Relaxed structures from a DFT study of these cases:
- the Σ9 (114)[1-10] symmetric tilt grain boundary in bcc Mo; pulled along its normal at 0 K with the lateral lattice held, 36-site bicrystal 4.5 Å across at its narrowest with boundaries 14 Å apart
- a perfect crystal of bcc Mo; pulled normal to (114) at 0 K with the lateral lattice held and no shear, in its smallest cell

They can include metastable forms, forms that only their symmetry keeps from distorting, and reference structures, such as a clean host or a free molecule. Many lattices were held, and may come from another functional. Learned potentials proposed many of the starting structures, and made any amorphous part.

A periodic cell (1 Mo atom), relaxed in PBEsol with the lattice held, which leaves a tensile stress of 42.5 GPa along z:
1
Lattice="-2.2146 -0.522 1.9304 2.2146 -0.522 1.9304 0 2.6099 -0.9652" pbc="T T T"
Mo 0 0 0

A periodic cell (1 Mo atom), relaxed in RPBE with the lattice held, which leaves a tensile stress of 0.1 GPa along z:
1
Lattice="-2.2466 -0.5295 1.4978 2.2466 -0.5295 1.4978 0 2.6477 -0.7489" pbc="T T T"
Mo 0 0 0

A periodic cell (1 Mo atom), relaxed in RPBE with the lattice held, which leaves a tensile stress of 11.5 GPa along z:
1
Lattice="-2.2466 -0.5295 1.5427 2.2466 -0.5295 1.5427 0 2.6477 -0.7713" pbc="T T T"
Mo 0 0 0

A periodic cell (1 Mo atom), relaxed in RPBE with the lattice held, which leaves a tensile stress of 20.5 GPa along z:
1
Lattice="-2.2466 -0.5295 1.5876 2.2466 -0.5295 1.5876 0 2.6477 -0.7938" pbc="T T T"
Mo 0 0 0

A periodic cell (1 Mo atom), relaxed in RPBE with the lattice held, which leaves a tensile stress of 27.2 GPa along z:
1
Lattice="-2.2466 -0.5295 1.6326 2.2466 -0.5295 1.6326 0 2.6477 -0.8163" pbc="T T T"
Mo 0 0 0

A periodic cell (1 Mo atom), relaxed in RPBE with the lattice held, which leaves a tensile stress of 32.2 GPa along z:
1
Lattice="-2.2466 -0.5295 1.6775 2.2466 -0.5295 1.6775 0 2.6477 -0.8387" pbc="T T T"
Mo 0 0 0

A periodic cell (1 Mo atom), relaxed in RPBE with the lattice held, which leaves a tensile stress of 35.3 GPa along z:
1
Lattice="-2.2466 -0.5295 1.7224 2.2466 -0.5295 1.7224 0 2.6477 -0.8612" pbc="T T T"
Mo 0 0 0

A periodic cell (1 Mo atom), relaxed in RPBE with the lattice held, which leaves a tensile stress of 36.7 GPa along z:
1
Lattice="-2.2466 -0.5295 1.7674 2.2466 -0.5295 1.7674 0 2.6477 -0.8837" pbc="T T T"
Mo 0 0 0

A periodic cell (1 Mo atom), relaxed in RPBE with the lattice held, which leaves a tensile stress of 37.3 GPa along z:
1
Lattice="-2.2466 -0.5295 1.8123 2.2466 -0.5295 1.8123 0 2.6477 -0.9062" pbc="T T T"
Mo 0 0 0

A periodic cell (1 Mo atom), relaxed in RPBE with the lattice held, which leaves a tensile stress of 37.4 GPa along z:
1
Lattice="-2.2466 -0.5295 1.9022 2.2466 -0.5295 1.9022 0 2.6477 -0.9511" pbc="T T T"
Mo 0 0 0

A periodic cell (1 Mo atom), relaxed in RPBE with the lattice held, which leaves a tensile stress of 37.3 GPa along z:
1
Lattice="-2.2466 -0.5295 1.9471 2.2466 -0.5295 1.9471 0 2.6477 -0.9735" pbc="T T T"
Mo 0 0 0

A periodic cell (1 Mo atom), relaxed in RPBE with the lattice held, which leaves a tensile stress of 37.1 GPa along z:
1
Lattice="-2.2466 -0.5295 1.992 2.2466 -0.5295 1.992 0 2.6477 -0.996" pbc="T T T"
Mo 0 0 0

A periodic cell (1 Mo atom), relaxed in RPBE with the lattice held, which leaves a tensile stress of 37.4 GPa along z:
1
Lattice="-2.2466 -0.5295 1.8685 2.2466 -0.5295 1.8685 0 2.6477 -0.9342" pbc="T T T"
Mo 0 0 0
